Relaxed point defects in SnSiO3 (P2/c)

Each is one defect in a periodic cell, named by the atoms that it adds and removes. Nearby atoms may have rearranged, and its site needn't be the most stable one. Unless it was free, the lattice is the bulk crystal's, which may come from another functional.

Br in place of one O atom (BrO71Si24Sn24, charge +1), loosely relaxed in r2SCAN:
120
Lattice="6.6861 0 -11.2013 11.4933 -6.9642 -0.0922 -11.4933 -6.9642 0.0922" pbc="T T T"
O 6.707 -6.91 -11.181
O 8.566 -1.952 -11.038
O 8.664 -8.636 -10.868
O 10.907 -10.072 -10.765
O 10.937 -3.13 -10.776
Si 3.445 -11.72 -10.626
Si 3.428 -4.755 -10.64
Si 7.533 -0.938 -10.339
Sn 14.916 -8.241 -10.088
Si 7.712 -7.552 -10.084
O 14.183 -6.044 -10.074
O 12.813 -8.374 -9.993
Sn 3.46 -8.254 -9.98
O 2.723 -6.058 -9.971
O 1.349 -8.393 -9.887
O 3.906 -10.693 -9.459
Si 11.824 -9.562 -9.504
Br -2.701 -6.241 -9.501
O 3.892 -3.717 -9.485
Si 0.344 -9.57 -9.413
Sn 12.14 -6.093 -9.379
O 8.506 -6.373 -9.348
Sn 0.693 -6.103 -9.269
Sn 6.942 -10.608 -9.189
Sn 7.005 -3.938 -9.183
O 6.824 -1.661 -9.092
O 6.853 -8.439 -8.984
O 1.124 -10.814 -8.722
O 1.134 -3.825 -8.72
O 10.767 -8.872 -8.459
O -0.73 -8.878 -8.384
O 8.867 -3.772 -8.04
O 8.84 -10.723 -7.943
O 3.173 -8.573 -7.781
O 3.157 -1.616 -7.799
Sn 2.988 -10.766 -7.528
O 12.991 -6.494 -7.542
Sn 9.434 -6.021 -7.526
Sn 2.987 -3.802 -7.548
Si 9.695 -9.473 -7.385
O 1.534 -6.462 -7.419
O 6.038 -10.639 -7.29
Si -1.798 -9.49 -7.311
O 6.109 -3.643 -7.253
O 8.75 -8.227 -6.942
O -2.779 -8.272 -6.849
Sn -4.9 -8.209 -6.754
Sn 6.635 -8.083 -6.76
Si 13.836 -7.634 -6.817
Sn -2.012 -5.926 -6.756
O 7.366 -5.934 -6.809
Si 2.361 -7.625 -6.706
O -4.102 -5.943 -6.588
Si 6.556 -11.621 -6.118
Si 6.595 -4.683 -6.104
O -0.909 -9.981 -6.024
O -0.905 -3.013 -6.013
O 1.404 -8.663 -5.871
O 1.419 -1.715 -5.852
O 14.894 -6.962 -5.796
O 3.409 -6.971 -5.663
O 5.308 -12.178 -5.258
O 5.354 -5.257 -5.232
O 7.554 -10.757 -5.142
O 7.603 -3.838 -5.13
Si 0.109 -9.167 -5.028
Si 0.118 -2.213 -5.018
O 10.86 -7.891 -4.45
Si 4.361 -6.356 -4.512
Si -7.168 -6.311 -4.46
Sn 11.616 -5.707 -4.502
O -0.661 -7.882 -4.383
O -1.983 -5.455 -4.384
O 9.503 -5.547 -4.384
Sn 0.224 -5.671 -4.256
O 0.569 -10.207 -3.87
Si 8.514 -4.372 -3.876
O 0.528 -3.274 -3.854
Sn 8.769 -7.808 -3.849
O 5.141 -7.536 -3.772
Si -3.021 -4.332 -3.805
Sn 3.665 -10.095 -3.672
O -6.405 -7.477 -3.678
Sn 3.753 -3.244 -3.718
Sn -2.682 -7.963 -3.587
O 3.425 -12.329 -3.547
O 3.486 -5.439 -3.462
O -2.19 -10.093 -3.093
O -2.245 -3.095 -3.106
O -4.051 -5.057 -2.764
O 7.467 -5.069 -2.835
O 5.532 -10.141 -2.488
O 5.59 -3.174 -2.504
O -0.179 -12.355 -2.181
O -0.195 -5.351 -2.155
O 9.547 -7.423 -2.002
Sn -0.259 -10.159 -1.914
Sn -5.494 -7.859 -1.855
Sn 6.034 -7.903 -1.938
Sn -0.426 -3.142 -1.931
O -1.765 -7.497 -1.814
Si 6.365 -4.42 -1.807
O 2.859 -3.384 -1.792
O 2.727 -10.234 -1.717
Si -5.17 -4.429 -1.733
O 5.358 -5.617 -1.386
Si 10.413 -6.32 -1.261
Sn -8.322 -5.766 -1.346
Sn 3.247 -5.758 -1.262
O -6.191 -5.63 -1.345
O 4.011 -7.963 -1.224
O -7.516 -7.987 -1.117
Si -1.002 -6.308 -1.075
Si 3.266 -2.353 -0.619
Si 3.225 -9.218 -0.547
O -4.254 -10.897 -0.418
O -4.313 -3.965 -0.417
O -1.943 -12.229 -0.27
O -1.983 -5.239 -0.321
O -0.104 -0.184 -0.158

Br in place of one O atom (BrO71Si24Sn24, charge -1), loosely relaxed in r2SCAN:
120
Lattice="6.6861 0 -11.2013 11.4933 -6.9642 -0.0922 -11.4933 -6.9642 0.0922" pbc="T T T"
O 6.614 -6.97 -11.112
O 8.541 -1.837 -11.06
O 8.601 -8.687 -10.869
O 10.899 -3.074 -10.83
Si 3.399 -11.69 -10.728
O 10.9 -10.056 -10.677
Si 3.418 -4.753 -10.651
Si -3.942 -7.803 -10.167
O 14.153 -6.027 -10.187
Sn 14.95 -8.204 -10.114
Si 7.667 -7.604 -10.055
O 12.852 -8.371 -9.983
Sn 3.407 -8.26 -10.03
O 1.303 -8.374 -9.867
O 2.722 -6.027 -9.92
O 3.835 -10.666 -9.55
O 3.932 -3.69 -9.534
Si 0.287 -9.561 -9.437
Si 11.86 -9.538 -9.449
O 8.54 -6.445 -9.392
Sn 12.128 -6.083 -9.418
Sn 0.67 -6.049 -9.262
Sn 6.922 -3.857 -9.254
Sn 7.067 -10.702 -9.167
Br -2.661 -6.347 -9.133
O 6.769 -1.668 -9.118
O 6.842 -8.478 -8.938
O 1.089 -10.82 -8.791
O 1.177 -3.8 -8.676
O -0.795 -8.93 -8.395
O 10.845 -8.803 -8.393
O 8.862 -10.583 -8.086
O 8.809 -3.836 -8.111
O 3.202 -8.581 -7.831
O 3.22 -1.569 -7.799
Sn 2.973 -10.8 -7.608
O 13.088 -6.419 -7.63
Sn 9.4 -6.025 -7.557
Sn 3.125 -3.752 -7.555
Si 9.722 -9.454 -7.381
O 1.503 -6.526 -7.414
O 5.948 -3.869 -7.386
O 6.064 -10.587 -7.286
Si -1.872 -9.566 -7.33
O 8.788 -8.231 -6.859
Si 13.873 -7.568 -6.847
O 7.377 -6.027 -6.848
O -2.817 -8.428 -6.738
Sn 6.648 -8.203 -6.748
Si 2.357 -7.696 -6.741
O -4.455 -6.047 -6.659
Sn -4.842 -8.083 -6.599
Si 6.559 -4.779 -6.205
Si 6.481 -11.655 -6.131
O -0.895 -10.158 -6.13
O 1.39 -8.78 -5.968
O -0.859 -3.039 -6.012
O 1.399 -1.619 -5.933
Sn -0.621 -5.77 -5.848
O 3.388 -13.834 -5.7
O 3.355 -7.05 -5.641
O 5.358 -5.37 -5.284
O 5.183 -11.965 -5.163
O 7.575 -10.853 -5.194
Si 0.058 -9.265 -5.152
O 7.564 -3.907 -5.247
Si 0.165 -2.188 -5.036
O -0.748 -7.933 -4.669
O 10.839 -7.893 -4.489
Si 4.316 -6.357 -4.53
Sn 11.57 -5.7 -4.509
Si -7.218 -6.206 -4.423
O 9.459 -5.58 -4.393
O -2.105 -5.639 -4.235
Si 8.463 -4.376 -3.958
O 0.497 -10.199 -3.908
O 0.72 -3.153 -3.87
Sn 8.789 -7.868 -3.82
Si -3.045 -4.392 -3.818
Sn -2.703 -7.777 -3.728
O 5.008 -7.519 -3.683
O -6.372 -7.358 -3.713
Sn 3.593 -3.171 -3.737
Sn 3.637 -10.056 -3.648
Sn 1.106 -6.406 -3.551
O 3.406 -5.347 -3.588
O 3.331 -12.317 -3.467
O -2.235 -10.102 -3.188
O -2.192 -3.152 -3.202
O 7.387 -5.033 -2.913
O -4.12 -5.005 -2.745
O 5.511 -10.068 -2.451
O 5.511 -3.123 -2.549
O -0.171 -12.353 -2.22
Sn -0.407 -10.097 -1.976
O -1.625 -7.487 -1.962
O 9.618 -7.456 -1.98
O -0.081 -5.318 -2.033
Sn -0.308 -3.156 -2.022
Sn -5.532 -7.836 -1.896
Sn 6.021 -7.842 -1.913
Si 6.295 -4.377 -1.889
O 2.762 -3.345 -1.8
O 2.794 -10.226 -1.668
Si -5.214 -4.377 -1.709
O 5.304 -5.591 -1.473
Si 10.441 -6.298 -1.266
O -6.243 -5.562 -1.316
O -7.567 -7.949 -1.195
Sn -8.37 -5.686 -1.229
O 4.034 -7.924 -1.054
Si -0.982 -6.314 -1.078
Sn 3.208 -5.812 -1.107
Si 3.206 -2.293 -0.654
O -4.316 -10.864 -0.497
Si 3.226 -9.214 -0.476
O -1.996 -12.177 -0.386
O -2.061 -5.31 -0.38
O -4.338 -3.944 -0.392
O 11.414 -6.978 -0.147

Br in place of one O atom (BrO71Si24Sn24, atomic moments summing to 0.5 μB), loosely relaxed in r2SCAN:
120
Lattice="6.6861 0 -11.2013 11.4933 -6.9642 -0.0922 -11.4933 -6.9642 0.0922" pbc="T T T"
O 6.695 -6.913 -11.173
O 8.557 -1.931 -11.049
O 8.647 -8.658 -10.869
O 10.924 -3.118 -10.78
Si 3.422 -11.716 -10.654
O 10.902 -10.071 -10.722
Si 3.403 -4.76 -10.603
Si 7.552 -0.895 -10.335
Sn 14.94 -8.247 -10.076
Si 7.717 -7.549 -10.092
O 14.188 -6.047 -10.085
O 12.839 -8.387 -9.991
Sn 3.453 -8.252 -9.978
O 1.348 -8.397 -9.896
O 2.704 -6.049 -9.904
O 3.868 -10.671 -9.497
Si 11.839 -9.555 -9.479
O 3.889 -3.707 -9.469
Si 0.338 -9.569 -9.424
O 8.55 -6.379 -9.392
Br -2.671 -6.253 -9.441
Sn 12.141 -6.098 -9.395
Sn 7.02 -10.609 -9.2
Sn 0.668 -6.097 -9.232
Sn 7 -3.883 -9.214
O 6.841 -1.632 -9.091
O 6.871 -8.423 -8.973
O 1.114 -10.816 -8.732
O 1.138 -3.818 -8.683
O -0.72 -8.873 -8.383
O 10.805 -8.835 -8.433
O 8.868 -3.757 -8.074
O 8.846 -10.656 -7.98
O 3.172 -8.584 -7.791
O 3.173 -1.607 -7.786
Sn 2.984 -10.782 -7.554
O 13.016 -6.477 -7.557
Sn 9.453 -6.006 -7.565
Sn 2.995 -3.788 -7.524
Si 9.712 -9.446 -7.379
O 1.502 -6.496 -7.39
O 6.067 -10.656 -7.322
Si -1.789 -9.498 -7.318
O 6.117 -3.635 -7.293
O 8.781 -8.191 -6.928
O 7.391 -5.93 -6.884
O -2.742 -8.285 -6.799
Sn 6.664 -8.075 -6.774
Si 13.832 -7.627 -6.814
Sn -4.842 -8.131 -6.737
Si 2.357 -7.652 -6.706
O -4.046 -5.944 -6.577
Sn -1.864 -5.924 -6.507
Si 6.623 -4.682 -6.167
Si 6.571 -11.634 -6.144
O -0.885 -10.046 -6.063
O -0.916 -3.024 -6.003
O 1.417 -8.71 -5.871
O 1.394 -1.716 -5.891
O 14.863 -6.967 -5.759
O 3.41 -6.987 -5.673
O 5.297 -12.194 -5.319
O 5.392 -5.303 -5.328
O 7.622 -3.857 -5.171
O 7.52 -10.761 -5.13
Si 0.102 -9.214 -5.052
Si 0.135 -2.252 -5.01
Si 4.378 -6.325 -4.558
O -0.696 -7.919 -4.467
Si -7.17 -6.289 -4.462
Sn 11.588 -5.738 -4.49
O 10.86 -7.936 -4.429
O -2.163 -5.604 -4.352
O 9.478 -5.583 -4.381
Sn 0.673 -6.001 -3.996
O 0.549 -10.229 -3.873
Si 8.499 -4.389 -3.891
O 0.625 -3.271 -3.851
Sn 8.769 -7.87 -3.841
Si -3.075 -4.382 -3.791
O 5.102 -7.493 -3.747
O -6.39 -7.434 -3.666
Sn 3.741 -3.146 -3.73
O 3.445 -12.287 -3.553
Sn 3.68 -10.047 -3.648
Sn -2.696 -7.896 -3.608
O 3.542 -5.315 -3.571
O -2.197 -10.124 -3.1
O -2.241 -3.151 -3.142
O 7.414 -5.061 -2.87
O -4.119 -5.041 -2.72
O 5.519 -10.102 -2.45
O 5.578 -3.133 -2.507
O -0.198 -12.367 -2.195
O -0.262 -5.307 -2.123
O 9.532 -7.436 -1.992
Sn -0.395 -3.15 -1.988
Sn -0.315 -10.152 -1.928
Sn 6.015 -7.813 -1.908
Sn -5.507 -7.831 -1.833
O -1.736 -7.503 -1.837
Si 6.315 -4.415 -1.836
O 2.843 -3.376 -1.807
O 2.759 -10.252 -1.693
Si -5.217 -4.4 -1.685
Sn 3.106 -5.796 -1.401
Sn -8.374 -5.738 -1.356
O 5.294 -5.608 -1.442
Si 10.399 -6.323 -1.265
O -6.249 -5.589 -1.294
O 4.014 -7.961 -1.177
O -7.53 -7.985 -1.13
Si -1.02 -6.303 -1.06
Si 3.253 -2.349 -0.629
Si 3.232 -9.223 -0.522
O -4.3 -10.919 -0.438
O -4.343 -3.964 -0.369
O -1.968 -12.215 -0.303
O -2.033 -5.292 -0.281
O -0.109 -0.143 -0.137

Br in place of one O atom (BrO71Si24Sn24, charge +1), relaxed in HSE06:
120
Lattice="6.6861 0 -11.2013 11.4933 -6.9642 -0.0922 -11.4933 -6.9642 0.0922" pbc="T T T"
O 6.708 -6.916 -11.184
O 8.566 -1.941 -11.049
O 8.66 -8.636 -10.88
O 10.903 -10.06 -10.762
O 10.931 -3.117 -10.776
Si 3.449 -11.724 -10.622
Si 3.428 -4.76 -10.634
Si 7.541 -0.929 -10.34
Sn 14.909 -8.24 -10.088
Si 7.714 -7.554 -10.09
O 14.189 -6.045 -10.068
O 12.811 -8.37 -9.992
Sn 3.439 -8.247 -9.979
O 2.716 -6.055 -9.963
O 1.337 -8.386 -9.887
O 3.905 -10.693 -9.462
Si 11.823 -9.555 -9.505
Br -2.699 -6.224 -9.523
O 3.888 -3.72 -9.485
Si 0.339 -9.566 -9.415
O 8.512 -6.378 -9.361
Sn 12.154 -6.09 -9.37
Sn 6.953 -10.599 -9.181
Sn 0.692 -6.099 -9.247
Sn 7.009 -3.923 -9.177
O 6.829 -1.65 -9.098
O 6.861 -8.436 -8.988
O 1.124 -10.805 -8.728
O 1.129 -3.818 -8.723
O 10.767 -8.873 -8.46
O -0.731 -8.88 -8.385
O 8.866 -3.76 -8.035
O 8.846 -10.717 -7.937
O 3.164 -8.567 -7.78
O 3.151 -1.609 -7.795
Sn 2.98 -3.792 -7.554
Sn 2.984 -10.754 -7.536
O 12.988 -6.492 -7.532
Sn 9.422 -6.017 -7.539
Si 9.699 -9.467 -7.383
O 1.532 -6.46 -7.406
O 6.043 -10.642 -7.29
Si -1.798 -9.482 -7.31
O 6.111 -3.644 -7.252
O -2.775 -8.265 -6.852
O 8.757 -8.223 -6.946
Sn 6.647 -8.082 -6.758
Si 13.833 -7.632 -6.81
Sn -2.023 -5.908 -6.767
O 7.358 -5.936 -6.822
Sn -4.888 -8.206 -6.749
Si 2.359 -7.624 -6.699
O -4.103 -5.938 -6.598
Si 6.555 -11.623 -6.12
Si 6.592 -4.688 -6.11
O -0.908 -9.968 -6.026
O -0.902 -3 -6.012
O 1.405 -8.66 -5.861
O 14.891 -6.96 -5.792
O 1.418 -1.708 -5.842
O 3.41 -6.977 -5.657
O 5.304 -12.185 -5.27
O 5.349 -5.267 -5.246
O 7.547 -10.764 -5.139
O 7.598 -3.852 -5.13
Si 0.109 -9.165 -5.025
Si 0.119 -2.21 -5.011
Si 4.363 -6.36 -4.513
Si -7.165 -6.314 -4.463
Sn 11.6 -5.711 -4.508
O -0.656 -7.885 -4.375
O 10.863 -7.891 -4.442
O 9.495 -5.553 -4.383
O -1.989 -5.449 -4.391
Sn 0.208 -5.676 -4.259
O 0.563 -10.209 -3.872
Si 8.509 -4.378 -3.878
O 0.522 -3.274 -3.853
Sn 8.78 -7.813 -3.843
O 5.148 -7.537 -3.78
Si -3.025 -4.333 -3.805
Sn 3.672 -10.107 -3.664
O -6.398 -7.479 -3.686
Sn 3.763 -3.258 -3.71
Sn -2.666 -7.966 -3.584
O 3.431 -12.337 -3.548
O 3.491 -5.449 -3.462
O -2.191 -10.101 -3.1
O -2.246 -3.101 -3.108
O -4.051 -5.055 -2.764
O 7.466 -5.069 -2.835
O 5.533 -10.151 -2.48
O 5.59 -3.185 -2.495
O -0.184 -12.363 -2.182
O -0.204 -5.359 -2.155
O 9.541 -7.425 -1.996
Sn -0.263 -10.173 -1.92
Sn -5.499 -7.86 -1.864
Sn 6.026 -7.907 -1.944
Sn -0.432 -3.154 -1.938
O -1.769 -7.501 -1.804
Si 6.369 -4.427 -1.805
O 2.861 -3.385 -1.792
O 2.733 -10.236 -1.713
Si -5.165 -4.435 -1.73
O 5.365 -5.622 -1.384
Si 10.41 -6.323 -1.26
Sn -8.304 -5.763 -1.343
Sn 3.26 -5.757 -1.253
O -6.182 -5.635 -1.342
O 4.008 -7.965 -1.231
O -7.519 -7.987 -1.131
Si -1.004 -6.312 -1.071
Si 3.225 -9.215 -0.55
Si 3.266 -2.348 -0.627
O -4.248 -10.91 -0.418
O -4.307 -3.977 -0.416
O -1.938 -12.237 -0.26
O -1.98 -5.249 -0.307
O -0.097 -0.18 -0.16

Br in place of one O atom (BrO71Si24Sn24, atomic moments summing to 0.5 μB), relaxed in HSE06:
120
Lattice="6.6861 0 -11.2013 11.4933 -6.9642 -0.0922 -11.4933 -6.9642 0.0922" pbc="T T T"
O 6.667 -6.927 -11.157
O 8.557 -1.924 -11.046
O 8.64 -8.645 -10.876
O 10.92 -3.108 -10.782
Si 3.432 -11.716 -10.66
O 10.894 -10.049 -10.718
Si 3.398 -4.757 -10.611
Si 7.555 -0.887 -10.335
Sn 14.928 -8.239 -10.084
Si 7.707 -7.549 -10.089
O 14.188 -6.04 -10.097
O 12.832 -8.375 -9.986
Sn 3.432 -8.24 -9.982
O 1.335 -8.388 -9.89
O 2.695 -6.042 -9.917
O 3.874 -10.675 -9.503
Si 11.835 -9.543 -9.479
O 3.882 -3.706 -9.479
Si 0.333 -9.564 -9.424
O 8.539 -6.376 -9.4
Br -2.668 -6.246 -9.442
Sn 12.154 -6.083 -9.392
Sn 7.034 -10.603 -9.189
Sn 0.673 -6.084 -9.216
Sn 6.971 -3.857 -9.208
O 6.832 -1.61 -9.094
O 6.877 -8.423 -8.965
O 1.117 -10.807 -8.743
O 1.134 -3.808 -8.693
O -0.729 -8.881 -8.386
O 10.805 -8.832 -8.427
O 8.841 -3.738 -8.065
O 8.845 -10.64 -7.964
O 3.173 -8.575 -7.787
O 3.172 -1.592 -7.79
Sn 2.992 -10.773 -7.568
O 13.028 -6.457 -7.561
Sn 9.428 -5.99 -7.576
Sn 2.997 -3.77 -7.532
Si 9.717 -9.434 -7.371
O 1.525 -6.481 -7.389
O 6.057 -10.675 -7.331
Si -1.798 -9.492 -7.319
O 6.079 -3.659 -7.295
O 8.793 -8.177 -6.925
O 7.371 -5.937 -6.88
O -2.73 -8.271 -6.797
Sn 6.68 -8.076 -6.763
Si 13.831 -7.615 -6.82
Sn -4.82 -8.104 -6.722
Si 2.356 -7.65 -6.704
O -4.054 -5.943 -6.586
Sn -1.865 -5.901 -6.488
Si 6.597 -4.691 -6.17
Si 6.562 -11.639 -6.147
O -0.895 -10.042 -6.067
O -0.912 -3.017 -6.001
O 1.4 -8.702 -5.884
O 1.382 -1.694 -5.906
O 14.854 -6.965 -5.755
O 3.394 -7.004 -5.645
O 5.289 -12.202 -5.325
O 5.369 -5.312 -5.326
O 7.596 -3.867 -5.175
O 7.504 -10.758 -5.136
Si 0.096 -9.221 -5.06
Si 0.135 -2.234 -5.013
O -0.696 -7.927 -4.461
O 10.846 -7.914 -4.457
Si -7.177 -6.291 -4.462
Si 4.376 -6.344 -4.543
Sn 11.556 -5.746 -4.522
O -2.208 -5.617 -4.374
O 9.454 -5.589 -4.399
O 0.55 -10.232 -3.887
Sn 0.734 -6.133 -3.933
Si 8.484 -4.395 -3.903
Sn 8.775 -7.876 -3.837
O 5.123 -7.509 -3.754
Si -3.089 -4.382 -3.804
O 0.648 -3.209 -3.843
O -6.399 -7.439 -3.674
Sn 3.717 -3.185 -3.716
Sn 3.659 -10.057 -3.637
Sn -2.698 -7.9 -3.605
O 3.442 -12.295 -3.547
O 3.537 -5.356 -3.538
O -2.23 -3.169 -3.167
O -2.202 -10.135 -3.123
O 7.408 -5.06 -2.873
O -4.129 -5.028 -2.727
O 5.565 -3.147 -2.497
O 5.506 -10.105 -2.441
O -0.206 -12.379 -2.213
O -0.242 -5.347 -2.116
Sn -0.322 -10.168 -1.953
O 9.527 -7.436 -1.99
Sn -0.385 -3.186 -2.006
Sn 6.021 -7.846 -1.919
Sn -5.524 -7.846 -1.849
O -1.758 -7.506 -1.828
Si 6.322 -4.416 -1.832
O 2.838 -3.378 -1.795
O 2.754 -10.245 -1.684
Si -5.221 -4.402 -1.686
O 5.313 -5.61 -1.415
Si 10.402 -6.327 -1.272
Sn 3.161 -5.801 -1.339
Sn -8.359 -5.739 -1.345
O -6.245 -5.592 -1.29
O 4.016 -7.957 -1.179
O -7.541 -7.982 -1.136
Si -1.032 -6.314 -1.053
Si 3.248 -2.344 -0.629
Si 3.225 -9.213 -0.522
O -4.277 -10.914 -0.45
O -4.342 -3.963 -0.377
O -1.954 -12.223 -0.297
O -2.036 -5.286 -0.287
O -0.094 -0.144 -0.154

Br in place of one O atom (BrO71Si24Sn24, charge -1), relaxed in HSE06:
120
Lattice="6.6861 0 -11.2013 11.4933 -6.9642 -0.0922 -11.4933 -6.9642 0.0922" pbc="T T T"
O 6.612 -6.97 -11.108
O 8.547 -1.831 -11.073
O 8.601 -8.678 -10.876
O 10.899 -3.069 -10.83
Si 3.406 -11.692 -10.721
O 10.901 -10.041 -10.679
Si 3.412 -4.754 -10.645
Si -3.936 -7.802 -10.175
O 14.161 -6.023 -10.173
Sn 14.94 -8.198 -10.112
Si 7.669 -7.602 -10.058
O 12.85 -8.364 -9.981
Sn 3.39 -8.245 -10.034
O 1.294 -8.369 -9.869
O 2.71 -6.024 -9.923
O 3.838 -10.663 -9.553
Si 11.859 -9.529 -9.452
O 3.921 -3.692 -9.531
Si 0.287 -9.559 -9.441
O 8.545 -6.443 -9.404
Sn 12.139 -6.075 -9.411
Sn 6.921 -3.843 -9.252
Sn 7.074 -10.694 -9.159
Br -2.674 -6.343 -9.153
Sn 0.661 -6.038 -9.246
O 6.771 -1.666 -9.134
O 6.85 -8.472 -8.938
O 1.094 -10.813 -8.799
O 1.176 -3.791 -8.681
O -0.793 -8.937 -8.397
O 10.849 -8.803 -8.392
O 8.865 -10.577 -8.081
O 8.807 -3.829 -8.104
O 3.192 -8.576 -7.832
O 3.212 -1.556 -7.798
Sn 2.982 -10.787 -7.617
O 13.076 -6.415 -7.617
Sn 9.392 -6.018 -7.571
Sn 3.114 -3.733 -7.563
Si 9.727 -9.449 -7.383
O 1.52 -6.515 -7.408
O 5.952 -3.866 -7.385
O 6.061 -10.603 -7.291
Si -1.867 -9.563 -7.331
O 8.797 -8.224 -6.866
O 7.374 -6.027 -6.853
Sn 6.67 -8.198 -6.75
Si 13.866 -7.564 -6.843
O -2.806 -8.422 -6.743
Si 2.358 -7.692 -6.737
Sn -4.82 -8.077 -6.59
O -4.448 -6.05 -6.641
Si 6.556 -4.78 -6.21
Si 6.477 -11.659 -6.13
O -0.894 -10.147 -6.13
O 1.386 -8.765 -5.964
O -0.859 -3.028 -6.014
O 1.399 -1.617 -5.924
Sn -0.616 -5.767 -5.842
O 3.38 -13.836 -5.693
O 3.358 -7.059 -5.637
O 5.35 -5.374 -5.302
O 5.175 -11.975 -5.177
O 7.556 -10.852 -5.184
O 7.552 -3.916 -5.242
Si 0.059 -9.262 -5.148
Si 0.162 -2.184 -5.034
O -0.74 -7.932 -4.654
O 10.84 -7.891 -4.485
Si 4.322 -6.364 -4.534
Sn 11.549 -5.705 -4.522
Si -7.221 -6.207 -4.427
O 9.444 -5.589 -4.401
O -2.113 -5.636 -4.241
Si 8.457 -4.384 -3.96
O 0.501 -10.201 -3.913
O 0.709 -3.151 -3.874
Sn 8.796 -7.873 -3.812
Si -3.052 -4.393 -3.821
Sn -2.69 -7.771 -3.718
O 5.027 -7.521 -3.697
O -6.373 -7.359 -3.722
Sn 3.608 -3.194 -3.725
Sn 3.636 -10.072 -3.633
O 3.416 -5.363 -3.587
O 3.336 -12.324 -3.466
Sn 1.101 -6.416 -3.538
O -2.235 -10.115 -3.195
O -2.2 -3.158 -3.204
O 7.385 -5.038 -2.914
O -4.118 -5.005 -2.744
O 5.516 -3.135 -2.546
O 5.51 -10.078 -2.445
O -0.184 -12.357 -2.227
Sn -0.407 -10.117 -1.988
O 9.607 -7.453 -1.972
O -0.088 -5.327 -2.026
Sn -0.319 -3.173 -2.038
Sn 6.012 -7.851 -1.919
Sn -5.538 -7.836 -1.905
O -1.646 -7.481 -1.943
Si 6.3 -4.384 -1.885
O 2.772 -3.346 -1.801
O 2.791 -10.23 -1.663
Si -5.211 -4.383 -1.707
O 5.312 -5.597 -1.465
Si 10.441 -6.299 -1.266
O -6.235 -5.57 -1.312
O -7.561 -7.953 -1.203
Sn -8.357 -5.695 -1.225
O 4.027 -7.924 -1.069
Si -0.988 -6.314 -1.066
Sn 3.225 -5.815 -1.102
Si 3.211 -2.293 -0.661
O -4.307 -10.878 -0.499
Si 3.223 -9.212 -0.48
O -1.989 -12.186 -0.373
O -2.056 -5.308 -0.357
O -4.333 -3.949 -0.396
O 11.427 -6.979 -0.162
